Relaxed structures from a DFT study of interstitial Na at the intrinsic stacking fault on (111) in InSb (F-43m)

They can include metastable forms, forms that only their symmetry keeps from distorting, and reference structures, such as a clean host or a free molecule. Many lattices were held, and may come from another functional. Learned potentials proposed many of the starting structures, and made any amorphous part.

A periodic cell with the fault and a point defect at one site (60 In, 1 Na and 60 Sb atoms, charge +1), relaxed in r2SCAN:
121
Lattice="13.928 -8.0413 0 0 16.0826 0 0 0 18.9736" pbc="T T T"
In 6.964 -4.013 0
In 0.006 8.039 0
In 13.922 8.039 0
Sb 6.964 -4.014 2.836
Sb 11.606 -4.02 2.822
Sb 4.643 0.002 2.833
Sb 9.285 0.002 2.833
Sb 2.322 4.021 2.833
Sb 6.963 4.021 2.834
Sb 11.605 4.021 2.833
Sb 0.005 8.039 2.836
Sb 4.643 8.041 2.833
Sb 9.284 8.041 2.833
Sb 13.923 8.039 2.837
Sb 2.321 12.063 2.822
In 9.288 -5.358 3.763
In 13.925 -5.359 3.763
In 6.964 -1.334 3.778
In 11.607 -1.342 3.763
In 4.643 2.682 3.774
In 9.285 2.682 3.774
In 2.326 6.699 3.778
In 6.964 6.702 3.774
In 11.601 6.699 3.778
In 0.003 10.724 3.763
In 4.64 10.725 3.763
In 2.32 14.74 3.763
Sb 9.291 -5.354 6.605
Sb 13.919 -5.358 6.605
Sb 6.964 -1.335 6.623
Sb 11.608 -1.349 6.605
Sb 4.647 2.684 6.621
Sb 9.28 2.683 6.621
Sb 2.325 6.699 6.623
Sb 6.964 6.696 6.621
Sb 11.602 6.699 6.624
Sb 0.008 10.725 6.605
Sb 4.636 10.728 6.605
Sb 2.319 14.734 6.605
In 2.315 1.337 7.518
In 11.612 1.337 7.517
In 6.964 9.389 7.518
In 11.604 -6.701 7.559
In 4.642 -2.677 7.559
In 9.286 -2.677 7.559
In 6.964 1.343 7.574
In 0.002 5.359 7.559
In 4.644 5.361 7.575
In 9.283 5.36 7.575
In 13.926 5.359 7.559
In 2.324 9.382 7.558
Sb 4.643 -2.665 10.414
Sb 9.284 -2.665 10.414
Sb 2.239 1.293 10.377
Sb 11.69 1.292 10.376
Sb 6.964 1.361 10.442
Sb 0.013 5.354 10.414
Sb 4.66 5.351 10.443
Sb 9.267 5.351 10.443
Sb 13.914 5.354 10.414
Sb 2.334 9.374 10.414
Sb 11.594 9.374 10.415
Sb 6.964 9.477 10.376
In 4.516 2.607 11.333
In 9.412 2.606 11.332
In 6.963 6.847 11.332
In 13.897 -5.356 11.378
In 9.303 -5.337 11.378
In 11.617 -1.368 11.378
In 6.963 -1.332 11.378
In 2.328 6.697 11.378
In 11.598 6.697 11.378
In 0.029 10.726 11.378
In 4.623 10.745 11.378
In 2.309 14.715 11.378
Na 6.965 4.019 12.71
Sb 9.295 -5.352 14.228
Sb 13.918 -5.356 14.229
Sb 11.609 -1.351 14.228
Sb 6.964 -1.349 14.228
Sb 4.599 2.656 14.242
Sb 9.331 2.655 14.242
Sb 2.313 6.707 14.228
Sb 11.615 6.707 14.228
Sb 6.965 6.753 14.241
Sb 0.012 10.727 14.228
Sb 4.635 10.73 14.228
Sb 2.32 14.732 14.228
In 11.605 -6.701 15.188
In 4.643 -2.676 15.187
In 9.287 -2.676 15.187
In 2.267 1.31 15.207
In 6.965 1.318 15.19
In 11.664 1.31 15.207
In 0.003 5.36 15.187
In 4.624 5.374 15.189
In 9.306 5.373 15.189
In 13.926 5.36 15.188
In 2.325 9.381 15.187
In 6.965 9.447 15.207
Sb 11.607 -6.7 18.024
Sb 4.643 -2.68 18.023
Sb 9.285 -2.68 18.024
Sb 2.319 1.34 18.039
Sb 6.964 1.344 18.025
Sb 11.609 1.34 18.039
Sb 0 5.362 18.024
Sb 4.645 5.36 18.025
Sb 9.282 5.36 18.025
Sb 2.321 9.382 18.024
Sb 6.964 9.385 18.039
Sb 0 13.404 18.024
In 11.607 -4.02 18.961
In 4.645 -0.003 18.968
In 9.283 -0.003 18.968
In 2.319 4.025 18.968
In 6.964 4.022 18.971
In 11.609 4.025 18.968
In 4.639 8.042 18.968
In 9.289 8.042 18.968
In 2.321 12.063 18.961

A periodic cell with the fault and a point defect at one site (60 In, 1 Na and 60 Sb atoms, charge +1), relaxed in r2SCAN:
121
Lattice="13.928 -8.0413 0 0 16.0826 0 0 0 18.9736" pbc="T T T"
In 4.653 -0.006 0.007
In 9.283 0.031 0.013
In 7.011 4.008 0.013
In 11.59 3.987 0.014
In 0.009 8.037 0.008
In 9.294 8.037 0.009
In 4.662 8.072 0.014
In 2.357 12.03 0.014
In 6.936 12.047 0.014
Na 0.007 2.676 0.933
Sb 6.975 -4.025 2.846
Sb 11.618 -4.026 2.831
Sb 0.012 0 2.831
Sb 4.659 -0.008 2.842
Sb 9.297 -0.004 2.845
Sb 2.327 4.011 2.831
Sb 6.973 4.017 2.846
Sb 11.618 4.017 2.846
Sb 0.012 8.042 2.842
Sb 4.654 8.037 2.846
Sb 9.292 8.034 2.843
Sb 2.331 12.058 2.846
In 2.34 -1.343 3.784
In 6.98 -1.346 3.793
In 11.623 -1.339 3.784
In 4.655 2.669 3.783
In 9.295 2.677 3.792
In 2.329 6.699 3.782
In 6.972 6.695 3.793
In 11.613 6.699 3.783
In 0.01 10.721 3.793
In 4.653 10.718 3.793
In 9.293 10.711 3.785
In 0.007 2.677 3.964
Sb 9.292 -5.358 6.624
Sb 6.974 -1.344 6.631
Sb 11.611 -1.343 6.624
Sb 4.656 2.683 6.623
Sb 9.295 2.677 6.629
Sb 2.338 6.697 6.623
Sb 6.975 6.698 6.632
Sb 11.621 6.692 6.623
Sb 0.011 10.717 6.631
Sb 4.653 10.718 6.63
Sb 2.328 14.733 6.624
Sb 0.01 2.677 6.752
In 4.652 -2.685 7.573
In 9.295 -2.682 7.584
In 2.368 1.316 7.595
In 6.975 1.337 7.573
In 11.616 1.338 7.573
In 0.011 5.398 7.595
In 4.656 5.359 7.584
In 9.298 5.357 7.573
In 2.334 9.377 7.573
In 6.975 9.379 7.574
In 11.581 9.357 7.596
In 0.011 13.395 7.585
Sb 9.293 -2.684 10.435
Sb 2.337 1.332 10.442
Sb 6.974 1.34 10.424
Sb 11.614 1.334 10.425
Sb 0.009 5.365 10.443
Sb 4.653 5.357 10.436
Sb 9.297 5.356 10.425
Sb 2.333 9.375 10.425
Sb 6.974 9.38 10.426
Sb 11.61 9.374 10.443
Sb 0.009 13.398 10.436
Sb 4.65 13.396 10.425
In 9.29 -5.365 11.382
In 6.967 -1.34 11.366
In 11.611 -1.342 11.383
In 0.01 2.677 11.368
In 4.656 2.676 11.381
In 9.295 2.676 11.372
In 2.333 6.7 11.383
In 6.978 6.7 11.367
In 11.613 6.692 11.383
In 0.009 10.711 11.367
In 4.651 10.717 11.373
In 2.332 14.733 11.382
Sb 2.336 -1.343 14.236
Sb 6.961 -1.338 14.22
Sb 11.62 -1.339 14.237
Sb 0.01 2.676 14.225
Sb 4.654 2.671 14.236
Sb 9.294 2.677 14.228
Sb 2.326 6.701 14.238
Sb 6.986 6.704 14.221
Sb 11.611 6.698 14.237
Sb 0.01 10.704 14.22
Sb 4.652 10.717 14.228
Sb 9.293 10.713 14.237
In 9.287 -2.679 15.131
In 4.66 5.362 15.132
In 0.011 13.389 15.132
In 11.621 -6.702 15.172
In 2.328 1.34 15.172
In 6.979 1.337 15.176
In 11.612 1.342 15.176
In 0.009 5.351 15.172
In 9.294 5.352 15.176
In 2.335 9.382 15.177
In 6.969 9.378 15.176
In 4.654 13.393 15.176
Sb 11.618 -6.703 18.024
Sb 4.64 -2.68 18.019
Sb 9.188 -2.626 17.977
Sb 2.327 1.335 18.023
Sb 6.962 1.343 18.019
Sb 11.615 1.321 18.019
Sb 0.01 5.352 18.025
Sb 4.755 5.415 17.978
Sb 9.307 5.363 18.019
Sb 2.331 9.363 18.02
Sb 6.984 9.383 18.019
Sb 0.009 13.275 17.978
In 11.466 -3.937 18.905
In 2.482 4.099 18.907
In 0.007 15.904 18.906

A periodic cell with the fault and a point defect at one site (60 In, 1 Na and 60 Sb atoms, charge +1), relaxed in r2SCAN:
121
Lattice="13.928 -8.0413 0 0 16.0826 0 0 0 18.9736" pbc="T T T"
Sb 6.974 -4.026 2.832
Sb 11.621 -4.033 2.833
Sb 0.006 0.002 2.833
Sb 4.657 0.002 2.833
Sb 9.284 0.001 2.82
Sb 2.332 4.015 2.827
Sb 6.969 4.008 2.833
Sb 11.617 4.015 2.831
Sb 0.018 8.035 2.834
Sb 4.644 8.036 2.832
Sb 9.306 8.042 2.821
Sb 2.331 12.044 2.821
In 11.611 -1.342 3.728
In 6.98 6.7 3.728
In 2.332 14.73 3.727
In 9.295 -5.364 3.771
In 6.973 -1.348 3.77
In 0.02 2.68 3.783
In 4.645 2.68 3.785
In 9.297 2.678 3.77
In 2.332 6.685 3.783
In 11.618 6.693 3.771
In 0.008 10.716 3.771
In 4.656 10.716 3.77
Sb 9.309 -5.361 6.615
Sb 6.962 -1.339 6.614
Sb 11.535 -1.299 6.575
Sb 0.028 2.684 6.64
Sb 4.638 2.684 6.642
Sb 9.282 2.681 6.614
Sb 2.331 6.676 6.64
Sb 7.054 6.742 6.575
Sb 11.628 6.703 6.615
Sb 0.011 10.701 6.615
Sb 4.652 10.701 6.615
Sb 2.331 14.643 6.575
In 13.814 -2.614 7.527
In 2.333 1.191 7.528
In 4.775 5.426 7.528
In 11.625 -6.703 7.577
In 9.267 -2.691 7.575
In 6.969 1.336 7.577
In 11.606 1.362 7.575
In 13.92 5.332 7.575
In 9.324 5.351 7.574
In 2.332 9.368 7.577
In 6.986 9.402 7.575
In 4.67 13.374 7.575
Na 2.327 4.009 8.934
Sb 9.283 -2.691 10.426
Sb 13.89 -2.659 10.437
Sb 2.33 1.28 10.437
Sb 6.984 1.329 10.427
Sb 11.615 1.346 10.425
Sb 4.697 5.383 10.437
Sb 9.304 5.35 10.425
Sb 2.33 9.387 10.428
Sb 6.974 9.388 10.426
Sb 11.606 9.37 10.428
Sb -0.001 13.39 10.426
Sb 4.661 13.39 10.426
In 9.295 -5.365 11.392
In 13.916 -5.378 11.391
In 6.97 -1.346 11.393
In 11.558 -1.313 11.41
In 4.671 2.663 11.387
In 9.294 2.676 11.392
In 2.329 6.719 11.391
In 7.028 6.728 11.41
In 11.616 6.695 11.392
In 0.007 10.715 11.392
In 4.652 10.715 11.392
In 2.329 14.67 11.411
Sb 9.295 -5.365 14.24
Sb 6.974 -1.347 14.241
Sb 0.011 2.676 14.236
Sb 4.652 2.676 14.233
Sb 9.296 2.677 14.24
Sb 2.331 6.695 14.236
Sb 11.617 6.695 14.241
Sb 0.009 10.717 14.241
Sb 4.654 10.718 14.241
Sb 11.614 -1.343 14.253
Sb 6.977 6.698 14.252
Sb 2.331 14.734 14.253
In 11.615 -6.706 15.178
In 4.657 -2.687 15.19
In 9.293 -2.687 15.19
In 2.333 1.338 15.18
In 6.975 1.334 15.177
In 11.617 1.341 15.19
In 0.011 5.355 15.18
In 4.652 5.355 15.18
In 9.3 5.354 15.189
In 2.333 9.379 15.178
In 6.975 9.381 15.189
In 0.006 13.395 15.19
Sb 11.619 -6.704 18.017
Sb 4.653 -2.684 18.03
Sb 9.296 -2.686 18.029
Sb 2.331 1.335 18.021
Sb 6.97 1.337 18.016
Sb 11.618 1.335 18.03
Sb 0.009 5.356 18.022
Sb 4.652 5.356 18.021
Sb 9.293 5.355 18.029
Sb 2.33 9.374 18.017
Sb 6.972 9.376 18.029
Sb 0.009 13.399 18.029
In 6.974 -4.026 18.966
In 11.619 -4.028 18.965
In 0.009 -0.001 18.964
In 4.653 -0.001 18.964
In 9.29 -0.002 18.955
In 2.331 4.016 18.957
In 6.971 4.013 18.964
In 11.616 4.016 18.965
In 0.014 8.035 18.965
In 4.648 8.036 18.963
In 9.299 8.039 18.956
In 2.331 12.052 18.956

A periodic cell with the fault and a point defect at one site (60 In, 1 Na and 60 Sb atoms, charge +1), relaxed in r2SCAN:
121
Lattice="13.928 -8.0413 0 0 16.0826 0 0 0 18.9736" pbc="T T T"
Na 2.322 1.343 1.887
Sb 11.592 -4.011 2.828
Sb 9.305 0.007 2.823
Sb 13.913 0.015 2.824
Sb 6.979 4.03 2.828
Sb 11.603 4.002 2.824
Sb 9.267 8.049 2.823
Sb 4.658 8.056 2.823
Sb 2.322 12.046 2.828
Sb 6.969 12.043 2.824
Sb 4.725 -0.046 2.865
Sb 2.322 4.117 2.865
Sb 13.848 7.995 2.865
In 13.89 -5.337 3.813
In 7.061 -1.394 3.82
In 11.612 -1.338 3.79
In 4.682 2.704 3.812
In 9.285 2.677 3.79
In 13.925 2.686 3.79
In 11.513 6.648 3.82
In 6.96 6.704 3.79
In 2.322 6.814 3.82
In 4.647 10.726 3.79
In 9.288 10.718 3.79
In 2.322 14.699 3.813
Sb 9.281 -5.358 6.627
Sb 13.926 -5.36 6.642
Sb 6.968 -1.342 6.647
Sb 11.603 -1.337 6.626
Sb 4.646 2.683 6.641
Sb 9.289 2.683 6.627
Sb 2.321 6.706 6.647
Sb 6.968 6.704 6.627
Sb 11.603 6.7 6.646
Sb 0 10.718 6.627
Sb 4.644 10.718 6.626
Sb 2.321 14.741 6.642
In 11.597 -6.696 7.578
In 9.292 -2.683 7.586
In 13.92 -2.674 7.577
In 2.323 1.342 7.581
In 6.974 1.344 7.577
In 11.607 1.341 7.579
In 4.65 5.369 7.577
In 9.28 5.359 7.586
In 13.927 5.351 7.578
In 2.322 9.39 7.586
In 6.965 9.382 7.579
In 4.644 13.393 7.577
Sb 4.646 -2.683 10.427
Sb 9.288 -2.682 10.434
Sb 2.321 1.34 10.431
Sb 6.968 1.339 10.426
Sb 11.607 1.34 10.428
Sb -0.001 5.366 10.427
Sb 4.643 5.366 10.426
Sb 9.281 5.359 10.434
Sb 13.924 5.359 10.427
Sb 2.32 9.385 10.434
Sb 6.963 9.382 10.428
Sb 11.603 9.38 10.427
In 13.922 -5.357 11.363
In 6.965 -1.34 11.373
In 11.606 -1.338 11.378
In 4.647 2.683 11.363
In 9.287 2.679 11.377
In 13.925 2.681 11.378
In 2.321 6.703 11.373
In 6.962 6.704 11.377
In 11.603 6.7 11.374
In 4.643 10.721 11.378
In 9.283 10.72 11.377
In 2.321 14.736 11.363
Sb 9.283 -5.36 14.23
Sb 13.908 -5.348 14.218
Sb 6.969 -1.342 14.227
Sb 11.607 -1.337 14.23
Sb 4.664 2.693 14.217
Sb 9.288 2.681 14.23
Sb 2.322 6.708 14.227
Sb 6.966 6.704 14.23
Sb 11.603 6.7 14.227
Sb -0.001 10.72 14.23
Sb 4.645 10.721 14.23
Sb 2.322 14.72 14.218
In 2.323 1.342 15.052
In 4.653 -2.682 15.167
In 9.291 -2.681 15.17
In 6.973 1.335 15.167
In 11.607 1.342 15.174
In 0.003 5.372 15.167
In 4.642 5.372 15.167
In 9.284 5.36 15.17
In 13.92 5.358 15.167
In 2.323 9.387 15.17
In 6.965 9.382 15.174
In 11.599 9.377 15.167
Sb 2.321 1.341 17.916
Sb 11.591 -6.694 18.011
Sb 9.288 -2.681 18.013
Sb 13.915 -2.669 18.011
Sb 6.98 1.348 18.011
Sb 11.607 1.341 18.016
Sb 13.926 5.344 18.011
Sb 4.657 5.371 18.011
Sb 9.284 5.361 18.013
Sb 2.322 9.384 18.013
Sb 6.964 9.382 18.016
Sb 4.646 13.386 18.011
In 4.682 -0.021 18.933
In 2.322 4.066 18.933
In 13.89 8.019 18.932
In 6.974 -4.023 18.957
In 11.605 -4.018 18.962
In 9.292 -0.005 18.957
In 6.968 4.023 18.963
In 11.599 4.019 18.957
In 9.279 8.037 18.957
In 0.003 8.052 18.957
In 4.641 8.05 18.957
In 2.322 12.06 18.962

A periodic cell with the fault and a point defect at one site (60 In, 1 Na and 60 Sb atoms, charge +1), relaxed in r2SCAN:
121
Lattice="13.928 -8.0413 0 0 16.0826 0 0 0 18.9736" pbc="T T T"
In 11.572 -4.028 0.008
In 0 0 0.002
In 9.287 0 0.003
In 13.918 0.038 0.009
In 11.643 4.013 0.009
In 4.644 8.042 0.003
In 9.297 8.078 0.009
In 2.298 12.037 0.008
In 6.99 12.036 0.008
Na 4.644 2.688 0.935
Sb 6.964 -4.02 2.841
Sb 11.608 -4.02 2.841
Sb 4.643 0.004 2.828
Sb 9.291 -0.003 2.837
Sb 2.325 4.019 2.828
Sb 6.961 4.019 2.828
Sb 11.607 4.021 2.841
Sb 0.001 8.042 2.841
Sb 4.643 8.047 2.837
Sb 9.286 8.041 2.841
Sb 13.923 8.039 2.837
Sb 2.323 12.062 2.841
In 9.287 -5.36 3.787
In 13.926 -5.367 3.779
In 6.972 -1.338 3.779
In 11.611 -1.341 3.788
In 9.289 2.674 3.779
In 2.327 6.707 3.779
In 6.96 6.707 3.779
In 11.604 6.7 3.788
In 0.001 10.723 3.787
In 4.644 10.726 3.788
In 2.315 14.744 3.779
In 4.643 2.68 3.96
Sb 9.286 -5.36 6.624
Sb 13.925 -5.355 6.619
Sb 6.961 -1.346 6.619
Sb 11.607 -1.34 6.626
Sb 9.289 2.687 6.619
Sb 2.315 6.702 6.619
Sb 6.972 6.701 6.619
Sb 11.608 6.702 6.626
Sb 0.001 10.722 6.624
Sb 4.644 10.722 6.626
Sb 2.325 14.737 6.619
Sb 4.643 2.681 6.747
In 11.606 -6.699 7.569
In 4.643 -2.682 7.579
In 9.287 -2.681 7.568
In 2.287 1.32 7.59
In 7.001 1.32 7.59
In 11.608 1.342 7.568
In -0.001 5.362 7.579
In 4.644 5.403 7.59
In 9.29 5.363 7.58
In 2.322 9.383 7.568
In 6.966 9.382 7.569
In 0.001 13.401 7.569
Sb 11.608 -6.698 10.42
Sb 4.643 -2.681 10.43
Sb 9.282 -2.682 10.42
Sb 2.315 1.336 10.438
Sb 6.97 1.337 10.438
Sb 11.607 1.343 10.42
Sb -0.001 5.362 10.43
Sb 4.643 5.368 10.438
Sb 9.286 5.361 10.431
Sb 2.319 9.38 10.42
Sb 6.966 9.381 10.42
Sb 0.003 13.401 10.42
In 9.286 -5.362 11.368
In 13.923 -5.36 11.378
In 6.965 -1.344 11.377
In 11.6 -1.338 11.362
In 4.642 2.68 11.363
In 9.29 2.68 11.377
In 2.319 6.704 11.377
In 6.966 6.705 11.377
In 11.611 6.704 11.362
In 0 10.722 11.368
In 4.642 10.715 11.363
In 2.32 14.738 11.378
Sb 9.286 -5.36 14.224
Sb 2.317 -1.338 14.232
Sb 6.97 -1.339 14.232
Sb 11.596 -1.332 14.216
Sb 0 2.675 14.232
Sb 4.644 2.681 14.22
Sb 9.288 2.676 14.232
Sb 2.326 6.706 14.232
Sb 6.961 6.705 14.232
Sb 11.62 6.709 14.216
Sb 0.001 10.722 14.224
Sb 4.644 10.708 14.216
In 13.921 -2.675 15.126
In 9.295 5.366 15.126
In 4.643 13.394 15.127
In 11.602 -6.699 15.172
In 9.289 -2.684 15.172
In 2.328 1.344 15.168
In 6.961 1.343 15.168
In 11.613 1.343 15.172
In 4.643 5.357 15.168
In 2.32 9.386 15.172
In 6.97 9.386 15.172
In 0 13.397 15.172
Sb 11.619 -6.693 18.016
Sb 9.274 -2.674 18.016
Sb 13.825 -2.619 17.973
Sb 2.326 1.344 18.021
Sb 6.961 1.343 18.02
Sb 11.595 1.348 18.015
Sb 4.643 5.357 18.021
Sb 9.39 5.422 17.974
Sb 2.322 9.369 18.016
Sb 6.965 9.369 18.016
Sb 4.644 13.285 17.974
Sb 0.013 13.409 18.015
In 4.643 -0.17 18.905
In 2.171 4.108 18.904
In 7.115 4.107 18.903

A periodic cell with the fault and a point defect at one site (60 In, 1 Na and 60 Sb atoms, charge +1), relaxed in r2SCAN:
121
Lattice="13.928 -8.0413 0 0 16.0826 0 0 0 18.9736" pbc="T T T"
Sb 0.001 0.001 2.725
Sb 6.965 -4.021 2.826
Sb 11.591 -4.01 2.822
Sb 4.659 0.007 2.822
Sb 9.285 0.001 2.828
Sb 2.336 4.032 2.822
Sb 6.962 4.02 2.826
Sb 11.605 4.004 2.823
Sb 0 8.043 2.826
Sb 4.643 8.042 2.828
Sb 9.27 8.048 2.823
Sb 2.323 12.044 2.823
In 2.362 -1.363 3.741
In 0 2.728 3.741
In 11.57 6.68 3.741
In 9.282 -5.359 3.776
In 6.971 -1.346 3.769
In 11.608 -1.331 3.77
In 4.646 2.682 3.776
In 9.277 2.678 3.77
In 2.32 6.711 3.769
In 6.958 6.696 3.77
In -0.001 10.718 3.776
In 4.651 10.719 3.77
Na 0.012 0.011 5.665
Sb 9.271 -5.352 6.618
Sb 6.984 -1.333 6.613
Sb 11.593 -1.325 6.613
Sb 4.658 2.69 6.618
Sb 9.282 2.664 6.613
Sb 2.338 6.716 6.613
Sb 6.947 6.707 6.613
Sb 11.532 6.659 6.649
Sb 0 10.706 6.618
Sb 4.648 10.704 6.613
Sb 2.405 -1.386 6.652
Sb 0.002 2.779 6.652
In 11.572 -6.676 7.604
In 4.74 -2.734 7.615
In 9.292 -2.678 7.585
In 6.964 1.336 7.585
In 11.602 1.345 7.585
In 2.36 1.364 7.606
In 9.197 5.311 7.612
In 4.639 5.364 7.585
In 0.002 5.474 7.616
In 2.327 9.387 7.585
In 6.966 9.376 7.585
In 0.003 13.361 7.603
Sb 11.601 -6.699 10.444
Sb 9.285 -2.68 10.432
Sb 2.324 1.342 10.446
Sb 6.963 1.339 10.432
Sb 11.604 1.34 10.432
Sb 4.641 5.361 10.432
Sb 13.927 5.356 10.444
Sb 2.321 9.382 10.432
Sb 6.963 9.38 10.432
Sb 4.648 -2.685 10.452
Sb -0.001 5.369 10.453
Sb 9.278 5.357 10.45
In 9.275 -5.356 11.386
In 13.925 -5.36 11.382
In 6.97 -1.337 11.39
In 11.598 -1.336 11.39
In 4.649 2.685 11.387
In 9.283 2.672 11.389
In 13.926 2.67 11.386
In 2.327 6.705 11.39
In 6.955 6.704 11.389
In 11.603 6.7 11.382
In 4.642 10.713 11.39
In 2.32 14.74 11.382
Sb 9.278 -5.357 14.235
Sb 2.322 -1.341 14.233
Sb 6.965 -1.339 14.239
Sb 11.605 -1.339 14.239
Sb -0.001 2.682 14.233
Sb 4.649 2.685 14.235
Sb 9.285 2.679 14.238
Sb 2.322 6.702 14.239
Sb 6.962 6.702 14.238
Sb 11.605 6.701 14.233
Sb -0.001 10.714 14.235
Sb 4.642 10.72 14.239
In 11.601 -6.697 15.162
In 4.644 -2.681 15.174
In 9.286 -2.678 15.18
In 2.327 1.344 15.162
In 6.965 1.339 15.179
In 11.604 1.34 15.179
In 0 5.363 15.174
In 4.642 5.363 15.179
In 9.284 5.36 15.174
In 2.323 9.381 15.18
In 6.963 9.38 15.179
In 0 13.396 15.162
Sb 11.586 -6.69 18.005
Sb 4.646 -2.683 18.017
Sb 9.283 -2.679 18.02
Sb 6.966 1.34 18.02
Sb 11.605 1.338 18.02
Sb 2.341 1.352 18.005
Sb -0.001 5.366 18.017
Sb 4.643 5.363 18.02
Sb 9.28 5.358 18.017
Sb 2.321 9.379 18.02
Sb 6.961 9.381 18.02
Sb -0.001 13.379 18.006
In 0 0 18.838
In 6.966 -4.023 18.96
In 11.607 -4.011 18.955
In 4.65 -0.006 18.954
In 9.285 0 18.961
In 2.32 4.03 18.954
In 6.96 4.019 18.96
In 11.597 4.017 18.955
In -0.001 8.045 18.96
In 4.642 8.041 18.962
In 9.277 8.035 18.955
In 2.329 12.058 18.955

A periodic cell with the fault and a point defect at one site (60 In, 1 Na and 60 Sb atoms, charge +1), relaxed in r2SCAN:
121
Lattice="13.928 -8.0413 0 0 16.0826 0 0 0 18.9736" pbc="T T T"
Sb 6.953 -4.002 2.831
Sb 11.505 -3.951 2.79
Sb 0.006 0.015 2.837
Sb 4.638 0.014 2.837
Sb 9.274 0.019 2.831
Sb 2.323 4.028 2.836
Sb 11.619 4.04 2.831
Sb 7.067 4.091 2.79
Sb -0.001 8.039 2.831
Sb 4.644 8.039 2.831
Sb 9.298 8.06 2.831
Sb 2.321 11.953 2.79
In 13.783 -5.262 3.72
In 4.791 2.778 3.721
In 2.322 14.58 3.719
In 6.964 -1.327 3.793
In 11.596 -1.294 3.797
In 9.323 2.684 3.797
In 13.902 2.665 3.798
In 2.322 6.714 3.792
In 6.976 6.748 3.797
In 11.608 6.714 3.793
In 4.67 10.706 3.797
In 9.25 10.725 3.797
Na 2.323 1.345 4.74
Sb 9.286 -5.348 6.633
Sb 2.322 -1.326 6.622
Sb 6.968 -1.331 6.63
Sb 11.606 -1.329 6.633
Sb 0.006 2.691 6.622
Sb 4.641 2.69 6.623
Sb 9.287 2.694 6.632
Sb 2.323 6.717 6.629
Sb 6.967 6.712 6.633
Sb 11.605 6.712 6.63
Sb 0.001 10.732 6.633
Sb 4.643 10.732 6.633
In 11.605 -6.693 7.576
In 4.649 -2.669 7.577
In 9.288 -2.67 7.585
In 6.97 1.347 7.577
In 11.607 1.352 7.587
In 0.004 5.379 7.577
In 4.641 5.378 7.577
In 9.286 5.372 7.585
In 13.922 5.371 7.577
In 2.323 9.395 7.585
In 6.966 9.393 7.587
In 2.324 1.351 7.764
Sb 11.602 -6.691 10.427
Sb 4.647 -2.673 10.428
Sb 9.284 -2.669 10.435
Sb 6.969 1.351 10.428
Sb 11.607 1.351 10.436
Sb -0.001 5.377 10.427
Sb 4.644 5.377 10.427
Sb 9.286 5.373 10.435
Sb 13.924 5.369 10.428
Sb 2.32 9.392 10.435
Sb 6.964 9.393 10.436
Sb 2.321 1.351 10.56
In 9.283 -5.349 11.384
In 13.891 -5.329 11.404
In 6.963 -1.328 11.381
In 11.604 -1.328 11.383
In 4.678 2.712 11.402
In 9.288 2.692 11.384
In 13.926 2.69 11.384
In 2.321 6.711 11.381
In 6.965 6.714 11.384
In 11.606 6.713 11.381
In 4.642 10.73 11.383
In 2.321 14.711 11.404
Sb 9.286 -5.349 14.236
Sb 6.962 -1.327 14.232
Sb 11.608 -1.328 14.236
Sb 9.286 2.693 14.236
Sb 2.322 6.71 14.231
Sb 6.964 6.713 14.236
Sb 11.611 6.715 14.232
Sb 0 10.734 14.236
Sb 4.644 10.735 14.236
Sb 13.922 -5.345 14.251
Sb 2.322 -1.336 14.251
Sb 4.651 2.697 14.25
In 11.603 -6.692 15.183
In 4.648 -2.67 15.183
In 9.283 -2.666 15.168
In 6.97 1.349 15.182
In 2.323 1.353 15.169
In 11.607 1.353 15.174
In 0.002 5.379 15.182
In 4.643 5.379 15.182
In 9.29 5.376 15.168
In 13.924 5.371 15.183
In 2.323 9.39 15.168
In 6.965 9.394 15.175
Sb 11.606 -6.696 18.026
Sb 4.65 -2.667 18.026
Sb 9.274 -2.663 18.01
Sb 6.966 1.345 18.025
Sb 2.322 1.352 18.014
Sb 11.606 1.352 18.019
Sb 0.005 5.378 18.025
Sb 4.638 5.378 18.025
Sb 9.297 5.379 18.01
Sb 13.922 5.375 18.026
Sb 2.322 9.38 18.01
Sb 6.965 9.393 18.019
In 11.601 -4.005 18.919
In 6.971 4.037 18.919
In 2.322 12.066 18.919
In 6.967 -4.014 18.964
In 0.006 0.015 18.961
In 4.638 0.014 18.961
In 9.291 0.012 18.964
In 13.925 0.016 18.964
In 2.322 4.027 18.96
In 11.606 4.027 18.964
In 4.647 8.057 18.964
In 9.281 8.054 18.964
